Relaxed structures: I41/amd ScPO4(110) on Pm-3m BaSnO3(100)

3 cells of ScPO4(110) on 5 of BaSnO3(100), with [001] along [011]; the film is strained by +4.7% and +0.6% in the plane and −3.0% along its normal. The learned potential PET-MAD placed the film on the substrate, for up to three pairs of terminations. DFT then relaxed up to 6 Å on each side of the interface, with the rest of the substrate held and the rest of the film rigid, and the same atoms of each slab alone.

The strained slab of I41/amd ScPO4(110) alone (96 O, 24 P and 24 Sc atoms), relaxed in r2SCAN+rVV10:
144
Lattice="4.1233 4.1233 0 -12.3698 8.2465 0 0 0 30.72" pbc="T T F"
O -1.231 1.753 6.603
O 1.321 2.421 6.603
O -4.177 3.795 6.603
O -2.606 7.251 6.603
O -8.104 8.626 6.602
O -5.552 9.293 6.603
P 0.044 2.087 7.389
P -1.33 7.585 7.389
P -6.828 8.959 7.389
Sc 2.106 4.148 7.617
Sc -3.392 5.523 7.617
Sc -8.889 6.898 7.617
O 0.08 0.772 8.27
O 0.009 3.402 8.271
O -5.488 4.776 8.271
O -1.294 6.27 8.271
O -6.792 7.644 8.271
O -6.863 10.274 8.271
O -2.634 4.073 8.926
O -8.132 5.448 8.925
O 1.349 5.599 8.926
O -4.148 6.973 8.926
O -9.646 8.348 8.926
O -9.506 10.945 8.925
Sc -0.642 4.836 9.722
Sc -6.14 6.211 9.721
Sc -7.515 11.708 9.721
P -2.704 2.774 9.759
P -4.079 8.272 9.759
P -9.576 9.647 9.759
O -3.993 2.668 10.587
O -1.416 2.881 10.588
O -5.367 8.165 10.587
O -2.791 8.379 10.588
O -10.865 9.54 10.587
O -8.288 9.754 10.588
O 0.816 4.043 11.145
O 3.397 4.255 11.143
O -4.681 5.418 11.145
O -2.101 5.63 11.143
O -10.179 6.792 11.145
O -7.599 7.004 11.143
Sc 0.044 2.087 11.985
P 2.107 4.149 11.984
P -3.391 5.523 11.984
P -8.888 6.897 11.984
Sc -1.33 7.585 11.985
Sc -6.828 8.959 11.985
O -1.93 1.32 12.812
O 2.021 2.852 12.809
O -3.476 4.226 12.809
O -3.305 6.817 12.812
O -8.802 8.192 12.812
O -4.851 9.724 12.809
O -0.73 3.541 13.409
O -6.228 4.915 13.409
O -0.553 6.129 13.405
O -6.05 7.504 13.405
O -11.548 8.878 13.405
O -7.602 10.413 13.409
Sc -2.703 2.776 14.235
P -0.643 4.837 14.236
P -6.14 6.211 14.236
Sc -4.077 8.274 14.235
Sc -9.575 9.648 14.235
P -7.515 11.709 14.236
O -1.941 4.756 15.059
O 0.654 4.92 15.061
O -7.439 6.13 15.059
O -4.843 6.294 15.061
O -10.341 7.669 15.061
O -8.813 11.628 15.059
O -1.251 2.003 15.659
O 1.342 2.173 15.66
O -4.156 3.547 15.66
O -2.626 7.501 15.659
O -8.123 8.875 15.659
O -5.53 9.045 15.66
P 0.045 2.087 16.485
Sc 2.106 4.149 16.486
Sc -3.392 5.523 16.486
Sc -8.89 6.898 16.486
P -1.329 7.585 16.485
P -6.827 8.959 16.485
O -0.04 0.791 17.31
O 0.131 3.381 17.313
O -5.366 4.756 17.313
O -1.415 6.288 17.31
O -6.912 7.663 17.31
O -6.741 10.254 17.313
O -2.614 4.068 17.906
O -8.112 5.442 17.906
O 1.332 5.603 17.91
O -4.166 6.977 17.91
O -9.664 8.351 17.91
O -9.486 10.94 17.906
P -2.704 2.775 18.737
Sc -0.641 4.838 18.735
Sc -6.139 6.212 18.735
P -4.079 8.273 18.737
P -9.576 9.647 18.737
Sc -7.513 11.71 18.735
O -3.993 2.672 19.575
O -1.416 2.88 19.576
O -5.368 8.169 19.575
O -2.79 8.377 19.576
O -10.866 9.544 19.575
O -8.288 9.752 19.576
O 0.82 4.04 20.138
O 3.392 4.259 20.137
O -4.677 5.415 20.138
O -2.105 5.633 20.137
O -10.175 6.789 20.138
O -7.603 7.008 20.137
Sc 0.044 2.088 21.015
P 2.107 4.149 20.966
P -3.391 5.523 20.966
P -8.889 6.898 20.966
Sc -1.331 7.586 21.015
Sc -6.828 8.96 21.015
O -1.952 1.323 21.8
O 2.041 2.853 21.801
O -3.457 4.227 21.801
O -3.327 6.82 21.8
O -8.825 8.195 21.8
O -4.831 9.725 21.801
O -0.61 3.522 22.456
O -6.107 4.897 22.456
O -0.677 6.152 22.458
O -6.175 7.526 22.458
O -11.673 8.901 22.458
O -7.482 10.394 22.456
Sc -2.704 2.773 23.096
Sc -4.078 8.271 23.096
Sc -9.576 9.645 23.096
P -0.643 4.837 23.345
P -6.141 6.211 23.345
P -7.516 11.709 23.345
O -1.918 4.498 24.129
O 0.632 5.174 24.127
O -7.415 5.873 24.129
O -4.866 6.548 24.127
O -10.363 7.923 24.127
O -8.79 11.371 24.129

The interface (25 Ba, 171 O, 24 P, 24 Sc and 25 Sn atoms), relaxed in r2SCAN+rVV10:
269
Lattice="4.1233 4.1233 0 -12.3698 8.2465 0 0 0 51.84" pbc="T T F"
Sn -2.063 2.06 6.578
O -0.001 2.059 6.559
Sn 2.06 2.06 6.578
O -6.182 4.121 6.559
O -2.059 4.122 6.559
O 2.064 4.122 6.559
O -8.248 6.182 6.559
Sn -6.187 6.184 6.578
O -4.124 6.182 6.559
Sn -2.063 6.184 6.578
O -0.001 6.182 6.559
O -10.306 8.245 6.559
O -6.182 8.245 6.559
O -8.248 10.306 6.559
Sn -6.187 10.307 6.578
O -2.062 2.061 8.604
O 2.062 2.061 8.604
Ba -4.125 4.12 8.55
Ba -0.002 4.12 8.55
Ba 4.122 4.12 8.55
O -6.185 6.184 8.604
O -2.062 6.184 8.604
Ba -8.248 8.243 8.55
Ba -4.125 8.243 8.55
O -6.185 10.307 8.604
Sn -2.061 2.06 10.666
O 0.001 2.061 10.66
O -6.183 4.122 10.661
O -2.059 4.122 10.661
O 2.064 4.122 10.661
O -8.246 6.184 10.66
Sn -6.184 6.183 10.666
O -4.123 6.185 10.66
Sn -2.061 6.183 10.666
O 0.001 6.184 10.66
O -10.306 8.245 10.661
O -6.183 8.245 10.661
Sn -10.307 10.306 10.666
O -8.246 10.308 10.66
Sn -6.184 10.306 10.666
Ba 0 0 12.72
O -2.062 2.062 12.72
O 2.062 2.062 12.72
Ba -4.123 4.123 12.72
Ba 0 4.123 12.72
O -6.185 6.185 12.72
O -2.062 6.185 12.72
Ba -8.246 8.246 12.72
Ba -4.123 8.246 12.72
O -6.185 10.308 12.72
Sn -2.062 2.062 14.782
O 0 2.062 14.782
Sn 2.062 2.062 14.782
O -6.185 4.123 14.782
O -2.062 4.123 14.782
O 2.062 4.123 14.782
O -8.247 6.185 14.782
Sn -6.185 6.185 14.782
O -4.123 6.185 14.782
Sn -2.062 6.185 14.782
O 0 6.185 14.782
O -10.308 8.246 14.782
O -6.185 8.246 14.782
O -8.246 10.308 14.782
Sn -6.185 10.308 14.782
Ba 0 0 16.844
O -2.062 2.062 16.844
O 2.062 2.062 16.844
Ba -4.123 4.123 16.844
Ba 0 4.123 16.844
O -6.185 6.185 16.844
O -2.062 6.185 16.844
Ba -8.246 8.246 16.844
Ba -4.123 8.246 16.844
O -6.185 10.308 16.844
Sn -2.062 2.062 18.905
O 0 2.062 18.905
Sn 2.062 2.062 18.905
O -6.185 4.123 18.905
O -2.062 4.123 18.905
O 2.062 4.123 18.905
O -8.247 6.185 18.905
Sn -6.185 6.185 18.905
O -4.123 6.185 18.905
Sn -2.062 6.185 18.905
O 0 6.185 18.905
O -10.308 8.246 18.905
O -6.185 8.246 18.905
O -8.246 10.308 18.905
Sn -6.185 10.308 18.905
O -2.04 2.048 20.945
Ba -4.131 4.13 20.928
Ba 0.02 4.124 20.931
O -2.068 6.206 20.944
O -6.203 6.206 20.979
Ba -12.341 8.245 20.961
Ba -8.238 8.252 20.968
Ba -4.137 8.257 20.963
O -10.272 10.298 20.98
O -6.177 10.315 20.996
O -2.045 4.13 22.906
Sn -2.034 2.084 23
O 0.038 2.086 23.004
O 2.091 4.152 22.995
O -4.132 6.175 23
Sn -2.065 6.176 22.998
O 0.013 6.19 22.97
O -2.071 8.233 22.994
Sn 2.095 2.096 23.072
O -8.244 6.197 23.056
Sn -6.189 6.168 23.069
O -10.288 8.268 23.091
O -6.16 8.252 23.092
O -8.21 10.328 23.066
Sn -6.162 10.32 23.116
Ba -4.115 4.061 24.884
Ba 0.004 4.189 24.904
Ba 0.003 0.107 24.999
O -2.034 2.161 25.016
O -2.049 6.115 25.015
Ba -4.105 8.125 25.025
Ba -8.22 8.262 24.982
O 2.082 2.194 25.117
O -6.153 6.093 25.11
O -6.141 10.338 25.215
O 0.405 1.495 27.626
O -0.902 7.195 27.621
O -6.393 8.403 27.64
O 1.987 4.98 27.651
O -3.494 6.574 27.66
O -8.949 7.897 27.658
P -0.867 1.226 28.438
P -2.178 6.832 28.407
P -7.661 8.141 28.457
Sc -5.653 10.222 28.51
Sc 1.249 3.255 28.628
Sc -4.254 4.781 28.682
O -2.142 5.48 29.235
O -0.868 2.57 29.271
O 3.307 4.059 29.341
O -7.677 6.824 29.306
O -2.186 8.111 29.335
O -7.665 9.473 29.299
O -3.482 3.267 29.933
O 0.484 4.776 29.935
O -10.507 7.52 29.926
O -4.869 8.784 29.924
O -10.353 10.105 29.935
O -5.016 6.189 29.967
Sc -1.498 4.031 30.733
Sc -7.011 5.415 30.756
P 0.562 6.083 30.759
P -4.948 7.504 30.777
P -10.426 8.807 30.769
Sc -8.361 10.887 30.756
O -2.274 2.068 31.594
O -0.732 5.987 31.586
O -6.24 7.39 31.601
O -3.664 7.597 31.616
O -11.708 8.718 31.608
O -9.133 8.923 31.592
O -0.042 3.236 32.161
O 2.54 3.443 32.164
O -5.54 4.615 32.168
O -2.96 4.827 32.156
O -8.456 6.198 32.166
O -6.915 10.113 32.169
Sc -0.813 1.281 33.004
P 1.25 3.343 33.002
P -4.248 4.717 33.002
Sc -2.188 6.779 33.004
Sc -7.686 8.153 33.004
P -5.623 10.215 33.002
O 1.164 2.046 33.827
O -4.334 3.421 33.827
O 1.336 4.637 33.831
O -4.162 6.012 33.831
O -9.66 7.386 33.831
O -5.708 8.918 33.827
O -1.587 2.735 34.428
O -1.41 5.324 34.423
O -6.908 6.698 34.423
O -2.962 8.233 34.428
O -8.46 9.607 34.428
O -8.282 12.196 34.423
P -1.5 4.031 35.254
P -6.998 5.405 35.254
Sc 0.563 6.093 35.253
Sc -4.934 7.468 35.253
Sc -10.432 8.842 35.253
P -8.372 10.903 35.254
O -2.799 3.95 36.077
O -0.203 4.114 36.079
O -5.701 5.488 36.079
O -4.173 9.447 36.077
O -9.671 10.822 36.077
O -7.075 10.986 36.079
O 0.485 1.367 36.678
O 2.015 5.32 36.677
O -3.483 6.695 36.677
O -0.89 6.865 36.678
O -8.981 8.069 36.677
O -6.388 8.239 36.678
P -0.812 1.281 37.504
Sc 1.248 3.343 37.505
Sc -4.25 4.718 37.505
P -2.187 6.779 37.504
P -7.684 8.153 37.504
Sc -5.624 10.215 37.505
O -0.726 2.575 38.332
O 3.226 4.108 38.328
O -2.272 5.482 38.328
O -7.77 6.857 38.328
O -2.1 8.073 38.332
O -7.598 9.448 38.332
O -3.472 3.262 38.925
O 0.474 4.797 38.929
O -5.024 6.171 38.929
O -10.521 7.546 38.929
O -4.846 8.76 38.925
O -10.344 10.134 38.925
Sc -1.498 4.032 39.754
Sc -6.996 5.406 39.754
P 0.562 6.093 39.755
P -4.936 7.467 39.755
P -10.434 8.841 39.755
Sc -8.37 10.904 39.754
O -2.273 2.074 40.594
O -0.728 5.989 40.593
O -6.225 7.364 40.593
O -3.648 7.572 40.594
O -11.723 8.738 40.593
O -9.145 8.946 40.594
O -0.037 3.234 41.156
O 2.535 3.453 41.156
O -5.535 4.609 41.156
O -2.963 4.827 41.156
O -8.461 6.202 41.156
O -6.909 10.106 41.156
Sc -0.814 1.282 42.033
P 1.249 3.343 41.984
P -4.249 4.718 41.984
Sc -2.188 6.78 42.033
Sc -7.686 8.154 42.033
P -5.623 10.215 41.984
O 1.183 2.047 42.82
O -4.314 3.421 42.82
O 1.313 4.64 42.819
O -4.184 6.015 42.819
O -9.682 7.389 42.819
O -5.689 8.919 42.82
O -1.467 2.716 43.475
O 3.963 3.972 43.477
O -1.535 5.346 43.477
O -7.032 6.721 43.477
O -2.842 8.214 43.475
O -8.339 9.588 43.475
Sc 0.562 6.091 44.114
Sc -4.936 7.465 44.114
Sc -10.433 8.84 44.114
P -1.501 4.031 44.363
P -6.999 5.406 44.363
P -8.373 10.903 44.363
O -2.775 3.693 45.147
O -0.225 4.368 45.145
O -5.723 5.743 45.145
O -4.149 9.19 45.147
O -9.647 10.565 45.147
O -7.098 11.24 45.145
